Relaxed structures from a DFT study of one Ne atom in porous organosilicate glass (SiCOH) with two methyl groups to three Si (modelled as Si27C18O45H54)

They can include metastable forms, forms that only their symmetry keeps from distorting, and reference structures, such as a clean host or a free molecule. Many lattices were held, and may come from another functional. Learned potentials proposed many of the starting structures, and made any amorphous part.

A cell of the film with one added Ne (18 C, 54 H, 1 Ne, 45 O and 27 Si atoms), relaxed in r2SCAN+rVV10:
145
Lattice="12.8993 0.5674 -0.1927 0.5635 13.8189 0.6323 -0.2116 0.6282 13.1266" pbc="T T T"
H 8.183 2.711 0.036
O 0.837 2.912 0.459
H 3.871 0.439 0.623
O 10.169 6.679 0.572
C 7.634 2.101 0.76
O 1.099 12.301 0.811
Si 8.177 14.167 0.847
H 6.628 2.516 0.875
O 7.018 10.692 1.017
O 9.646 13.493 1.06
O 1.973 6.099 1.247
O 0.812 0.618 1.729
H 8.15 2.191 1.721
O 11.008 11.33 1.669
O 7.091 13.281 1.679
Si 0.515 2.192 1.862
H 4.324 11.815 1.858
O 12.413 6.65 1.966
O 11.865 3.045 2.075
Si 10.787 6.616 2.078
Si 10.655 12.849 2.142
Si 6.746 11.77 2.199
O 12.018 13.703 2.193
H 0.943 8.833 2.302
Si 0.734 12.943 2.259
Si 1.057 6.415 2.553
O 10.38 5.168 2.726
C 4.989 11.685 2.719
H 10.51 8.952 2.789
O 1.465 2.813 3.025
H 9.04 8.016 3.083
C 10.133 7.979 3.118
C 1.245 8.154 3.106
H 4.77 10.713 3.171
Si 11.189 3.896 3.291
H 2.28 8.377 3.381
O 7.754 11.406 3.429
H 2.412 11.582 3.426
H 4.763 12.463 3.455
H 0.785 10.921 3.615
C 1.365 11.849 3.59
O 9.983 12.832 3.609
H 7.251 2.809 3.682
O 1.521 5.389 3.733
H 0.613 8.356 3.978
H 5.644 2.167 4.066
O 10.173 2.956 4.112
Si 1.128 3.896 4.2
H 10.432 7.831 4.162
O 12.413 4.378 4.265
C 6.62 2.43 4.489
Si 8.712 12.229 4.455
H 12.586 1.161 4.621
H 1.28 12.326 4.57
H 11.878 13.8 4.867
O 7.84 13.47 5.04
H 2.382 0.532 5.094
H 6.464 3.249 5.199
Si 7.389 0.985 5.331
Si 10.382 1.93 5.375
H 9.891 10.288 5.373
O 1.933 3.538 5.538
C 12.24 14.497 5.626
O 8.961 1.225 5.659
H 3.898 1.07 5.841
C 9.338 11.136 5.79
C 2.84 0.868 6.032
H 8.516 10.745 6.397
H 10.012 11.692 6.45
H 12.519 13.934 6.522
O 6.647 0.702 6.749
Si 1.993 2.366 6.679
O 10.767 2.808 6.683
H 12.202 5.513 6.79
O 0.47 2.002 7.106
Ne 9.986 7.908 7.295
H 3.348 13.865 7.386
Si 12.041 3.213 7.602
C 12.164 5.04 7.777
H 7.998 3.333 7.888
O 2.752 3.007 7.96
Si 6.587 1.339 8.242
H 11.298 5.444 8.312
O 5.18 2.128 8.397
H 0.163 4.754 8.528
H 11.91 12.405 8.473
H 8.946 2.003 8.552
C 7.972 2.498 8.596
O 11.817 2.478 9.039
Si 3.817 2.627 9.122
H 10.284 12.367 9.186
C 11.311 12.713 9.336
H 11.306 13.808 9.367
H 4.468 4.948 9.539
H 7.845 2.91 9.604
O 7.184 13.905 9.911
O 3.211 1.396 10.002
C 4.133 4.112 10.161
H 9.503 5.865 10.227
Si 12.043 2.659 10.629
H 3.223 4.424 10.686
O 12.26 10.406 10.752
H 4.91 3.919 10.909
H 8.451 7.101 10.93
Si 12.017 12.022 10.879
O -0.031 3.49 11.042
H 3.595 7.35 11.129
H 7.375 9.146 11.124
H 9.78 3.447 11.175
C 9.125 6.274 11.169
O 0.077 0.904 11.394
H 9.918 1.689 11.352
O 0.545 12.141 11.44
C 10.434 2.642 11.521
O 11.293 8.071 11.518
Si 6.939 13.535 11.454
H 8.538 5.498 11.669
O 7.618 12.104 11.745
O 5.363 13.438 11.796
Si 12.281 9.284 11.923
H 5.821 9.536 11.87
O 1.214 5.583 12.038
Si 4.016 14.333 11.981
C 6.884 9.376 12.075
O 10.996 12.245 12.149
O 2.807 13.259 12.147
Si 10.506 6.837 12.241
C 3.542 7.215 12.213
Si 0.118 4.437 12.341
O 0.879 8.186 12.358
Si 1.214 13.264 12.385
O 7.608 14.695 12.386
O 11.575 5.637 12.502
H 4.19 6.376 12.485
H 10.572 2.753 12.603
H 4.434 2.287 12.733
H 3.935 8.117 12.69
H 6.984 8.509 12.735
C 3.565 1.625 12.813
Si 1.82 6.918 12.761
Si 7.627 10.878 12.815
H 2.672 2.255 12.88
O 9.179 10.599 13.207
O 11.737 9.998 13.293
Si 10.657 11.215 13.364

A cell of the film with one added Ne (18 C, 54 H, 1 Ne, 45 O and 27 Si atoms), relaxed in r2SCAN+rVV10:
145
Lattice="12.8993 0.5674 -0.1927 0.5635 13.8189 0.6323 -0.2116 0.6282 13.1266" pbc="T T T"
H 8.181 2.716 0.036
Si 7.614 0.352 0.218
O 0.84 2.915 0.462
H 3.874 0.444 0.627
O 10.169 6.682 0.578
C 7.633 2.106 0.761
O 1.097 12.308 0.813
H 6.627 2.519 0.876
O 7.018 10.697 1.018
O 9.648 13.499 1.063
O 1.976 6.1 1.251
O 0.812 0.623 1.734
H 8.15 2.198 1.722
O 11.008 11.335 1.672
O 7.093 13.286 1.683
Si 0.516 2.198 1.865
H 4.325 11.821 1.861
O 12.416 6.653 1.968
O 11.866 3.053 2.078
Si 10.79 6.621 2.082
Si 10.656 12.855 2.146
Si 6.747 11.774 2.202
O 12.019 13.708 2.199
H 0.948 8.836 2.302
Si 0.735 12.948 2.263
Si 1.06 6.418 2.557
O 10.382 5.175 2.734
C 4.99 11.69 2.722
H 10.492 8.961 2.772
O 1.467 2.819 3.029
H 9.047 8.004 3.12
C 10.141 7.986 3.123
C 1.247 8.157 3.108
H 4.771 10.718 3.174
Si 11.191 3.901 3.295
H 2.282 8.38 3.385
O 7.754 11.409 3.431
H 2.413 11.586 3.426
H 4.764 12.468 3.459
H 0.787 10.925 3.616
C 1.367 11.853 3.592
O 9.983 12.836 3.613
H 7.251 2.808 3.682
O 1.523 5.393 3.738
H 0.613 8.362 3.977
H 5.645 2.164 4.065
O 10.175 2.96 4.114
Si 1.129 3.9 4.205
H 10.473 7.857 4.159
O 12.415 4.382 4.271
C 6.619 2.429 4.489
Si 8.713 12.23 4.458
H 12.588 1.166 4.626
H 1.283 12.328 4.572
H 11.881 13.804 4.872
O 7.841 13.47 5.047
H 2.381 0.535 5.101
H 6.461 3.249 5.198
Si 7.391 0.987 5.334
Si 10.384 1.935 5.378
H 9.896 10.29 5.371
O 1.935 3.541 5.542
C 12.242 14.502 5.631
O 8.963 1.229 5.661
H 3.898 1.071 5.848
C 9.34 11.134 5.79
C 2.839 0.871 6.039
H 8.519 10.738 6.395
H 10.011 11.69 6.453
H 12.52 13.941 6.528
Si 1.994 2.37 6.685
O 10.768 2.814 6.685
O 6.65 0.707 6.753
H 12.224 5.518 6.797
Ne 9.778 7.356 6.76
O 0.471 2.007 7.112
H 3.345 13.869 7.393
Si 12.042 3.219 7.606
C 12.167 5.046 7.782
H 7.999 3.34 7.895
O 2.753 3.012 7.965
Si 6.589 1.345 8.245
H 11.293 5.452 8.301
O 5.181 2.135 8.399
H 0.157 4.757 8.549
H 11.909 12.405 8.476
H 8.948 2.009 8.554
C 7.974 2.504 8.6
O 11.814 2.484 9.043
Si 3.82 2.632 9.126
H 10.283 12.375 9.193
C 11.313 12.717 9.34
H 11.312 13.812 9.369
H 4.471 4.952 9.544
H 7.848 2.913 9.609
O 7.183 13.91 9.914
O 3.214 1.4 10.006
C 4.136 4.116 10.166
H 9.502 5.866 10.235
Si 12.044 2.664 10.633
H 3.228 4.428 10.692
O 12.261 10.408 10.756
H 4.914 3.923 10.912
H 8.45 7.101 10.941
Si 12.019 12.025 10.883
O -0.031 3.494 11.045
H 3.597 7.354 11.132
H 7.378 9.144 11.13
H 9.782 3.449 11.184
C 9.125 6.275 11.178
O 0.08 0.909 11.392
H 9.922 1.691 11.359
O 0.546 12.145 11.444
C 10.437 2.644 11.529
O 11.294 8.073 11.526
Si 6.939 13.539 11.457
H 8.54 5.497 11.679
O 7.619 12.107 11.746
O 5.364 13.441 11.801
Si 12.281 9.288 11.928
H 5.823 9.541 11.869
O 1.215 5.587 12.04
Si 4.018 14.336 11.985
C 6.884 9.379 12.078
Si 10.507 6.839 12.247
C 3.542 7.219 12.216
O 10.998 12.249 12.152
O 2.809 13.263 12.152
Si 0.12 4.441 12.344
O 0.879 8.191 12.365
Si 1.215 13.269 12.387
O 7.61 14.698 12.389
O 11.577 5.64 12.507
H 4.189 6.38 12.488
H 10.577 2.755 12.611
H 4.436 2.291 12.736
H 3.937 8.12 12.694
H 6.981 8.514 12.742
C 3.567 1.629 12.817
Si 1.821 6.922 12.764
Si 7.627 10.882 12.817
H 2.673 2.259 12.883
O 9.179 10.604 13.211
O 11.736 10.003 13.298
Si 10.657 11.22 13.367

A cell of the film with one added Ne (18 C, 54 H, 1 Ne, 45 O and 27 Si atoms), relaxed in r2SCAN+rVV10:
145
Lattice="12.5733 0.129 0.0919 0.1428 13.7754 0.4231 0.101 0.4051 12.913" pbc="T T T"
C 9.453 1.645 0.136
Si 7.726 1.086 0.345
H 10.056 5.279 0.418
H 6.281 8.6 0.38
O 0.335 2.294 0.457
Si 2.023 6.024 0.518
O 10.375 11.763 0.475
O 0.354 8.789 0.73
O 0.506 5.531 0.845
H 10.732 3.766 1.035
H 9.941 1.779 1.105
O 6.836 2.26 1.055
Si 5.249 2.455 1.344
C 10.427 4.775 1.317
Si 11.419 8.539 1.31
O 2.671 10.735 1.41
O 6.098 11.545 1.359
O 2.094 0.815 1.712
O 7.842 13.537 1.704
Si 0.628 1.478 1.812
H 3.876 6.975 1.826
O 4.711 1.043 1.966
H 9.604 4.703 2.034
Si 11.851 5.695 2.002
C 2.821 6.75 2.008
Si 10.097 11.193 1.958
O 12.077 0.462 2.097
H 5.315 4.784 2.15
O 10.774 9.742 2.148
O 8.512 11.053 2.205
O 11.441 7.25 2.268
H 2.315 7.688 2.255
Si 7.288 12.138 2.3
C 4.962 3.824 2.538
Si 3.383 0.388 2.592
H 3.89 3.918 2.744
H 2.756 6.091 2.88
Si 2.962 11.123 2.955
O 3.707 12.567 3.003
O 0.59 2.483 3.076
O 10.731 12.158 3.071
H 4.958 9.719 3.232
H 7.913 2.751 3.251
O 12.356 5.106 3.438
H 5.471 3.627 3.485
O 1.53 11.246 3.729
Si 11.401 13.472 3.689
O 10.085 0.641 3.842
H 3.509 8.894 3.836
C 4.018 9.86 3.775
O 3.183 0.907 4.112
Si 12.344 3.64 4.109
C 6.81 12.358 4.059
O 10.806 3.157 4.247
Ne 0.747 8.168 4.192
H 6.079 13.161 4.17
C 8.039 2.536 4.316
H 6.399 11.446 4.499
H 7.317 1.757 4.584
H 7.711 12.633 4.62
Si 9.75 1.991 4.679
H 4.257 10.178 4.795
H 7.792 3.44 4.883
O 12.394 13.075 4.901
Si 0.994 11.861 5.144
O 0.475 3.58 5.464
Si 2.78 0.343 5.589
H 12.077 10.165 5.913
O 2.219 12.657 5.864
O 1.713 1.366 6.241
O 9.947 1.678 6.26
C 0.369 10.543 6.258
H 1.142 9.792 6.451
H 5.184 13.342 6.487
H 4.764 1.149 6.802
Si 0.911 2.673 6.751
C 4.448 13.951 7.021
H 10.233 4.693 7.057
H 12.643 11.097 7.313
H 2.909 3.944 7.351
H 9.195 12.816 7.369
Si 10.512 2.324 7.647
O 12.141 2.309 7.619
C 1.976 3.679 7.859
C 9.885 4.042 7.867
H 8.79 4.057 7.868
H 4.246 13.466 7.977
H 10.734 12.36 8.102
H 1.485 4.611 8.157
C 9.666 12.498 8.304
H 9.247 11.53 8.596
H 2.234 3.129 8.771
H 10.226 4.47 8.814
O 10.005 1.373 8.856
H 0.718 13.536 8.916
H 10.39 8.409 9.077
H 1.939 12.284 9.234
H 2.365 14.004 9.335
H 4.865 1.39 9.534
C 1.578 13.272 9.541
Si 9.397 13.747 9.627
H 4.792 3.831 9.84
O 7.804 14.004 9.849
H 12.467 3.831 9.881
H 3.722 5.243 9.86
C 10.154 8.088 10.096
H 4.609 13.443 10.114
C 4.918 0.523 10.2
H 10.457 7.042 10.201
H 9.07 8.146 10.231
C 4.398 4.635 10.468
H 5.239 5.265 10.773
C 12.201 3.811 10.941
H 11.169 3.458 11.022
H 4.312 0.734 11.087
O 10.003 13.258 11.06
Si 6.786 13.909 11.12
O 12.643 9.045 11.151
O 10.547 10.69 11.178
O 0.563 1.03 11.338
H 12.257 4.83 11.338
Si 11.014 9.137 11.325
Si 1.12 13.306 11.321
O 2.315 2.992 11.5
H 6.714 9.315 11.58
O 6.875 12.396 11.73
O 12.442 12.433 11.681
O 7.136 1.185 11.826
Si 0.765 2.575 11.774
Si 10.867 12.144 11.826
Si 3.538 3.966 11.948
O 2.241 10.174 11.944
Si 1.215 8.967 12.212
O 2.025 7.565 12.254
O 4.533 11.358 12.344
O 2.34 12.791 12.273
H 10.131 1.315 12.481
H 9.581 3.003 12.514
C 6.847 9.707 12.594
Si 2.976 11.382 12.742
Si 6.107 11.383 12.742
H 7.919 9.736 12.814
O 4.576 3.117 12.856
O 2.96 5.178 12.861
O 10.667 8.652 12.859

A cell of the film with one added Ne (18 C, 54 H, 1 Ne, 45 O and 27 Si atoms), relaxed in r2SCAN+rVV10:
145
Lattice="12.5733 0.129 0.0919 0.1428 13.7754 0.4231 0.101 0.4051 12.913" pbc="T T T"
Si 7.798 1.098 0.326
C 9.555 1.617 0.318
O 2.639 4.596 0.275
O 0.185 2.271 0.52
H 9.819 5.589 0.624
Si 1.885 5.938 0.753
O 0.482 8.843 0.762
O 6.871 2.302 0.924
O 0.298 5.612 0.964
H 9.927 1.79 1.332
Si 5.314 2.518 1.325
H 10.35 4.053 1.332
O 2.854 10.627 1.31
O 6.176 11.445 1.35
Si 11.524 8.75 1.351
C 10.161 5.108 1.547
O 2.237 1.151 1.672
Si 10.104 11.383 1.746
O 7.741 13.569 1.687
Si 0.755 1.734 1.927
H 5.47 4.882 1.993
O 4.816 1.147 2.07
O 10.973 10.064 2.089
Si 11.685 5.926 2.16
H 3.669 6.855 2.187
H 9.353 5.168 2.282
C 2.611 6.606 2.309
O 8.612 11.178 2.316
Si 7.29 12.148 2.313
O 11.44 7.523 2.392
O 10.81 12.657 2.421
Si 3.426 0.49 2.549
C 5.123 3.954 2.457
O 12.405 0.702 2.636
H 2.077 7.52 2.592
H 4.067 4.081 2.716
Si 3.004 11.181 2.819
O 3.642 12.676 2.752
O 0.825 2.953 2.989
H 8.082 2.851 3.05
H 2.518 5.894 3.134
H 5.034 9.899 3.337
H 5.686 3.802 3.381
O 1.513 11.262 3.473
O 12.171 5.342 3.605
Si 11.408 13.505 3.643
C 4.061 10.049 3.813
O 10.077 0.594 3.892
H 3.576 9.073 3.914
O 3.163 0.81 4.113
C 8.15 2.659 4.125
O 10.96 3.074 4.095
Si 12.39 3.824 4.111
C 6.756 12.343 4.06
H 5.837 12.92 4.161
H 7.372 1.931 4.38
H 6.621 11.374 4.547
Si 9.809 2.037 4.592
H 7.557 12.874 4.588
H 7.929 3.592 4.654
H 4.228 10.448 4.819
O 12.051 12.545 4.771
Si 0.882 11.629 4.931
Si 2.554 0.245 5.515
O 0.455 3.707 5.499
H 12.477 9.572 5.502
O 1.939 12.606 5.694
C 0.569 10.131 5.942
O 1.458 1.315 6.045
O 9.925 1.866 6.198
H 1.501 9.601 6.164
H 4.899 13.222 6.618
Si 0.868 2.674 6.699
H 4.359 0.943 7.043
H 12.67 10.522 6.986
H 10.231 4.849 7.111
H 9.062 12.996 7.112
C 4.089 13.769 7.113
H 3.03 3.68 7.267
O 12.098 2.421 7.621
Si 10.469 2.457 7.614
H 10.725 12.679 7.598
C 2.097 3.479 7.803
H 8.766 4.205 7.878
C 9.86 4.173 7.889
C 9.687 12.668 7.947
H 3.778 13.187 7.983
H 1.718 4.436 8.177
H 9.42 11.635 8.193
H 2.33 2.852 8.671
O 9.935 1.465 8.773
H 10.197 4.558 8.856
H 0.422 13.607 9.079
H 10.52 7.976 9.223
H 1.595 12.273 9.169
H 2.132 13.956 9.336
Si 9.455 13.752 9.416
C 1.329 13.253 9.581
H 5.035 1.532 9.687
O 7.875 13.888 9.772
H 12.509 3.674 9.894
H 4.522 4.159 9.946
H 4.739 13.588 10.038
C 5.061 0.585 10.235
H 3.345 5.465 10.176
C 10.271 7.824 10.277
H 9.187 7.914 10.388
H 10.561 6.805 10.551
C 4.105 4.858 10.677
O 10.238 13.154 10.71
H 11.132 3.139 10.862
C 12.126 3.593 10.915
Ne 8.021 4.237 10.938
O 10.711 10.563 10.929
H 4.909 5.526 11.002
H 4.451 0.701 11.138
O 0.19 8.752 11.123
Si 6.928 13.897 11.097
H 12.032 4.602 11.334
Si 11.135 9.042 11.337
Si 1.087 13.188 11.404
O 0.583 0.885 11.538
H 6.944 9.342 11.493
O 2.232 2.934 11.616
Si 10.875 12.018 11.637
O 7.402 1.189 11.729
O 6.994 12.409 11.756
Si 0.692 2.466 11.863
O 2.403 10.01 11.886
O 12.447 12.299 11.887
Si 3.39 3.961 12.115
O 4.672 11.293 12.238
O 2.42 12.641 12.161
Si 1.335 8.869 12.273
O 2.097 7.451 12.462
C 7.013 9.688 12.529
Si 3.115 11.262 12.638
H 9.781 2.948 12.663
Si 6.228 11.341 12.707
H 10.287 1.252 12.774
H 8.071 9.73 12.808
O 4.552 3.125 12.876
O 10.751 8.822 12.922
O 10.117 12.014 13.062
H 6.524 8.945 13.168

A cell of the film with one added Ne (18 C, 54 H, 1 Ne, 45 O and 27 Si atoms), relaxed in r2SCAN+rVV10:
145
Lattice="12.5733 0.129 0.0919 0.1428 13.7754 0.4231 0.101 0.4051 12.913" pbc="T T T"
O 2.688 4.632 0.246
Si 7.795 1.097 0.338
C 9.549 1.621 0.291
H 6.391 8.568 0.31
O 0.201 2.289 0.517
H 9.887 5.527 0.565
Si 1.919 5.963 0.731
O 0.466 8.844 0.748
O 6.878 2.298 0.957
O 0.342 5.609 0.958
H 9.941 1.793 1.297
Si 5.314 2.509 1.334
H 10.435 4.005 1.287
Si 11.507 8.732 1.331
O 2.845 10.621 1.322
O 6.16 11.477 1.353
C 10.216 5.055 1.498
O 2.225 1.117 1.669
O 7.768 13.566 1.701
Si 10.082 11.359 1.758
Si 0.752 1.722 1.92
O 4.808 1.123 2.047
H 5.428 4.865 2.045
Si 11.711 5.903 2.136
H 3.707 6.917 2.134
O 10.942 10.031 2.085
H 9.388 5.097 2.212
C 2.655 6.647 2.274
O 8.588 11.16 2.327
Si 7.284 12.155 2.323
O 11.432 7.495 2.359
O 10.796 12.62 2.449
Si 3.423 0.473 2.549
C 5.097 3.922 2.491
O 12.375 0.697 2.598
H 2.108 7.551 2.563
H 4.038 4.026 2.748
Si 2.999 11.164 2.835
O 3.641 12.656 2.78
O 0.832 2.925 3
H 8.063 2.841 3.076
H 2.591 5.934 3.102
H 5.027 9.874 3.341
H 5.659 3.761 3.415
O 1.508 11.243 3.491
O 12.187 5.326 3.588
Si 11.399 13.499 3.644
C 4.055 10.023 3.82
O 10.068 0.59 3.891
H 3.569 9.047 3.917
O 3.172 0.82 4.109
O 10.96 3.068 4.088
Si 12.395 3.811 4.108
C 6.752 12.366 4.068
C 8.149 2.659 4.151
H 5.895 13.034 4.168
H 7.376 1.934 4.427
H 6.514 11.41 4.542
Si 9.812 2.033 4.597
H 7.596 12.808 4.611
H 7.94 3.597 4.676
H 4.224 10.417 4.828
O 12.066 12.569 4.783
Si 0.887 11.637 4.946
Si 2.567 0.252 5.513
O 0.448 3.701 5.502
H 12.447 9.604 5.551
O 1.961 12.609 5.691
O 1.463 1.314 6.043
C 0.555 10.157 5.978
O 9.948 1.858 6.201
H 1.479 9.612 6.199
H 4.919 13.25 6.615
Si 0.873 2.671 6.701
H 4.365 0.968 7.04
H 12.668 10.568 7.023
H 10.273 4.846 7.087
H 9.064 13.007 7.135
C 4.104 13.789 7.11
H 3.039 3.677 7.258
O 12.111 2.414 7.635
Si 10.482 2.458 7.616
H 10.723 12.684 7.635
C 2.107 3.478 7.797
H 8.79 4.224 7.837
C 9.883 4.181 7.867
C 9.682 12.679 7.976
H 3.8 13.205 7.982
H 1.731 4.436 8.172
H 9.409 11.648 8.225
H 2.342 2.852 8.665
O 9.932 1.482 8.782
H 10.21 4.574 8.834
H 0.43 13.57 9.081
H 10.518 8.05 9.177
H 1.6 12.236 9.214
H 2.139 13.922 9.341
Si 9.446 13.773 9.436
C 1.333 13.226 9.598
H 5.011 1.522 9.683
O 7.864 13.916 9.786
H 12.523 3.709 9.893
H 4.545 4.123 9.926
H 4.725 13.576 10.043
H 3.38 5.443 10.136
C 5.041 0.578 10.237
C 10.271 7.87 10.227
H 9.186 7.952 10.341
H 10.564 6.845 10.474
C 4.137 4.839 10.646
O 10.217 13.182 10.741
H 11.149 3.226 10.892
C 12.156 3.651 10.922
O 10.715 10.594 10.93
H 4.947 5.506 10.955
H 4.429 0.695 11.138
O 0.187 8.773 11.104
Si 6.91 13.903 11.105
H 12.101 4.666 11.333
Si 11.132 9.065 11.314
Si 1.077 13.209 11.42
O 0.581 0.922 11.512
H 6.88 9.324 11.53
O 2.254 2.949 11.621
Si 10.861 12.041 11.656
O 7.362 1.191 11.752
O 6.987 12.408 11.753
Si 0.708 2.497 11.859
O 2.385 10.043 11.884
O 12.428 12.338 11.921
Si 3.421 3.973 12.102
O 4.654 11.324 12.247
O 2.401 12.67 12.202
Si 1.326 8.889 12.259
O 2.1 7.477 12.437
H 9.757 2.955 12.636
Ne 7.228 5.557 12.625
C 6.976 9.694 12.555
H 10.273 1.261 12.73
Si 3.099 11.284 12.653
Si 6.211 11.358 12.715
H 8.04 9.727 12.811
O 4.576 3.138 12.875
O 10.742 8.816 12.894
O 10.097 12.009 13.077

A cell of the film with one added Ne (18 C, 54 H, 1 Ne, 45 O and 27 Si atoms), relaxed in r2SCAN+rVV10:
145
Lattice="12.5733 0.129 0.0919 0.1428 13.7754 0.4231 0.101 0.4051 12.913" pbc="T T T"
Si 7.797 1.089 0.328
C 9.554 1.609 0.312
O 2.638 4.588 0.283
O 0.19 2.277 0.512
H 9.819 5.576 0.63
Si 1.884 5.932 0.76
O 0.48 8.835 0.765
O 6.873 2.295 0.925
O 0.297 5.606 0.972
H 9.929 1.786 1.325
Si 5.315 2.515 1.322
H 10.352 4.042 1.338
O 2.857 10.621 1.311
O 6.167 11.448 1.348
Si 11.52 8.74 1.352
C 10.161 5.096 1.553
O 2.232 1.143 1.671
Si 10.101 11.372 1.747
O 7.744 13.562 1.693
Si 0.751 1.732 1.919
H 5.475 4.88 1.988
O 4.813 1.146 2.066
O 10.967 10.052 2.092
Si 11.683 5.918 2.165
H 3.668 6.854 2.19
H 9.352 5.155 2.288
C 2.61 6.602 2.315
O 8.603 11.163 2.301
Si 7.288 12.14 2.311
O 11.434 7.514 2.394
O 10.801 12.639 2.437
Si 3.425 0.486 2.546
C 5.127 3.952 2.454
O 12.389 0.703 2.613
H 2.075 7.515 2.598
H 4.072 4.082 2.714
O 3.645 12.672 2.75
Si 3.008 11.178 2.819
O 0.82 2.945 2.988
H 8.074 2.842 3.058
H 2.522 5.89 3.141
H 5.037 9.895 3.338
H 5.692 3.799 3.377
O 1.516 11.26 3.473
O 12.17 5.334 3.611
Si 11.407 13.504 3.643
C 4.064 10.046 3.813
O 10.072 0.588 3.892
H 3.578 9.07 3.914
O 3.165 0.806 4.11
C 8.146 2.652 4.133
O 10.956 3.069 4.098
Si 12.388 3.815 4.113
C 6.762 12.331 4.061
H 5.842 12.909 4.166
H 7.369 1.925 4.393
H 6.629 11.362 4.549
Si 9.806 2.03 4.595
H 7.566 12.861 4.586
H 7.927 3.587 4.66
H 4.23 10.444 4.82
O 12.071 12.566 4.777
Si 0.89 11.63 4.932
Ne 9.654 10.802 5.181
Si 2.564 0.237 5.515
O 0.455 3.693 5.5
H 12.466 9.579 5.483
O 1.959 12.592 5.698
C 0.554 10.131 5.936
O 1.462 1.301 6.044
O 9.929 1.854 6.199
H 1.479 9.594 6.169
H 4.914 13.227 6.615
Si 0.872 2.659 6.699
H 4.37 0.949 7.037
H 12.642 10.523 6.973
H 10.254 4.835 7.092
H 9.057 12.996 7.113
C 4.103 13.772 7.11
H 3.034 3.667 7.262
Si 10.474 2.448 7.613
O 12.103 2.405 7.622
H 10.721 12.676 7.593
C 2.102 3.467 7.8
H 8.782 4.209 7.861
C 9.876 4.169 7.876
C 9.684 12.666 7.946
H 3.797 13.191 7.982
H 1.724 4.425 8.173
H 9.417 11.633 8.19
H 2.336 2.842 8.669
O 9.934 1.461 8.775
H 10.214 4.561 8.84
H 0.434 13.61 9.077
H 10.527 7.98 9.219
H 1.6 12.271 9.168
H 2.145 13.951 9.337
Si 9.455 13.748 9.417
C 1.339 13.251 9.58
H 5.031 1.519 9.691
O 7.875 13.882 9.773
H 12.517 3.668 9.884
H 4.511 4.185 9.942
H 4.738 13.575 10.04
C 5.059 0.57 10.237
H 3.324 5.479 10.189
C 10.274 7.826 10.272
H 9.189 7.917 10.379
H 10.56 6.805 10.543
C 4.092 4.874 10.681
O 10.239 13.15 10.711
H 11.14 3.136 10.854
C 12.134 3.59 10.905
O 10.715 10.561 10.931
H 4.891 5.548 11.006
H 4.45 0.685 11.141
O 0.191 8.745 11.126
Si 6.928 13.886 11.098
H 12.04 4.6 11.322
Si 11.137 9.039 11.337
Si 1.093 13.187 11.402
O 0.589 0.883 11.536
H 6.937 9.327 11.506
O 2.239 2.933 11.611
Si 10.879 12.016 11.637
O 7.397 1.177 11.733
O 6.997 12.396 11.755
Si 0.698 2.465 11.857
O 2.401 10.003 11.89
O 12.452 12.298 11.883
Si 3.391 3.963 12.116
O 4.671 11.286 12.234
O 2.422 12.636 12.162
Si 1.334 8.862 12.277
O 2.096 7.444 12.467
C 7.008 9.679 12.54
Si 3.115 11.256 12.639
H 9.776 2.938 12.654
Si 6.226 11.334 12.708
H 10.285 1.244 12.769
H 8.066 9.717 12.819
O 4.557 3.127 12.871
O 10.75 8.815 12.921
O 10.126 12.013 13.064
H 6.515 8.943 13.183
